Relaxed structures: La3ScGe3

In La3ScGe3, one Sc atom in 4 was replaced by Mg, Ti or Zr. All runs used one cell of 28 atoms, in which the atoms and the lattice relaxed.

Mg substituting for Sc in La3ScGe3 (P-6m2), 1 in 4, relaxed in PBE:
{"group": "P-6m2", "cell": {"a": 9.349, "c": 10.625}, "sites": [["Ge", "1e", "2/3", "1/3", 0], ["Ge", "2g", 0, 0, 0.3727], ["Ge", "3j", 0.1652, 0.3305, 0], ["Ge", "6n", 0.501, 0.0019, 0.3274], ["La", "1f", "2/3", "1/3", 0.5], ["La", "2h", "1/3", "2/3", 0.1976], ["La", "3k", 0.1761, 0.3522, 0.5], ["La", "6n", 0.3239, 0.162, 0.2043], ["Mg", "1a", 0, 0, 0], ["Sc", "3j", 0.501, 0.0021, 0]]}

Mg substituting for Sc in La3ScGe3 (P-6m2), 1 in 4, relaxed in r2SCAN:
{"group": "P-6m2", "cell": {"a": 9.309, "c": 10.734}, "sites": [["Ge", "1e", "2/3", "1/3", 0], ["Ge", "2g", 0, 0, 0.376], ["Ge", "3j", 0.1645, 0.3291, 0], ["Ge", "6n", 0.5006, 0.0013, 0.3265], ["La", "1f", "2/3", "1/3", 0.5], ["La", "2h", "1/3", "2/3", 0.1987], ["La", "3k", 0.1766, 0.3532, 0.5], ["La", "6n", 0.3235, 0.1617, 0.2061], ["Mg", "1a", 0, 0, 0], ["Sc", "3j", 0.5011, 0.0022, 0]]}

Ti substituting for Sc in La3ScGe3 (P-6m2), 1 in 4, spin-polarized, relaxed in PBE:
{"group": "P-6m2", "cell": {"a": 9.316, "c": 10.645}, "sites": [["Ge", "1e", "2/3", "1/3", 0], ["Ge", "2g", 0, 0, 0.3733], ["Ge", "3j", 0.1608, 0.3216, 0], ["Ge", "6n", 0.5005, 0.0011, 0.3274], ["La", "1f", "2/3", "1/3", 0.5], ["La", "2h", "1/3", "2/3", 0.1991], ["La", "3k", 0.1761, 0.3521, 0.5], ["La", "6n", 0.3184, 0.1592, 0.204], ["Sc", "3j", 0.5005, 0.001, 0], ["Ti", "1a", 0, 0, 0]]}

Ti substituting for Sc in La3ScGe3 (P-6m2), 1 in 4, spin-polarized, relaxed in r2SCAN (doubtful):
{"group": "P-6m2", "cell": {"a": 9.287, "c": 10.741}, "sites": [["Ge", "1e", "2/3", "1/3", 0], ["Ge", "2g", 0, 0, 0.3756], ["Ge", "3j", 0.1623, 0.3246, 0], ["Ge", "6n", 0.5005, 0.0009, 0.3266], ["La", "1f", "2/3", "1/3", 0.5], ["La", "2h", "1/3", "2/3", 0.2002], ["La", "3k", 0.1763, 0.3525, 0.5], ["La", "6n", 0.3185, 0.1592, 0.2059], ["Sc", "3j", 0.5008, 0.0015, 0], ["Ti", "1a", 0, 0, 0]]}

Zr substituting for Sc in La3ScGe3 (P-6m2), 1 in 4, relaxed in PBE:
{"group": "P3m1", "cell": {"a": 9.387, "c": 10.576}, "sites": [["Ge", "1a", 0, 0, 0.0001], ["Ge", "1b", "1/3", "2/3", 0.3336], ["Ge", "1b", "1/3", "2/3", 0.6666], ["Ge", "3d", 0.0011, 0.5005, 0], ["Ge", "3d", 0.3342, 0.1671, 0.6631], ["Ge", "3d", 0.3343, 0.1671, 0.3374], ["La", "1a", 0, 0, 0.5003], ["La", "1c", "2/3", "1/3", 0.2046], ["La", "1c", "2/3", "1/3", 0.7959], ["La", "3d", 0.0013, 0.5007, 0.5002], ["La", "3d", 0.1667, 0.3333, 0.2042], ["La", "3d", 0.1668, 0.3336, 0.7964], ["Sc", "3d", 0.3326, 0.1663, 0.0003], ["Zr", "1b", "1/3", "2/3", 0.001]]}

Zr substituting for Sc in La3ScGe3 (P-6m2), 1 in 4, relaxed in r2SCAN:
{"group": "P3m1", "cell": {"a": 9.345, "c": 10.7}, "sites": [["Ge", "1a", 0, 0, 0.0002], ["Ge", "1b", "1/3", "2/3", 0.333], ["Ge", "1b", "1/3", "2/3", 0.6668], ["Ge", "3d", 0.0014, 0.5007, 0.0001], ["Ge", "3d", 0.3342, 0.1671, 0.6643], ["Ge", "3d", 0.3342, 0.1671, 0.3363], ["La", "1a", 0, 0, 0.5004], ["La", "1c", "2/3", "1/3", 0.206], ["La", "1c", "2/3", "1/3", 0.7944], ["La", "3d", 0.0008, 0.5004, 0.5002], ["La", "3d", 0.1664, 0.3328, 0.2057], ["La", "3d", 0.1667, 0.3334, 0.7949], ["Sc", "3d", 0.3325, 0.1663, 0.0001], ["Zr", "1b", "1/3", "2/3", 0.0015]]}
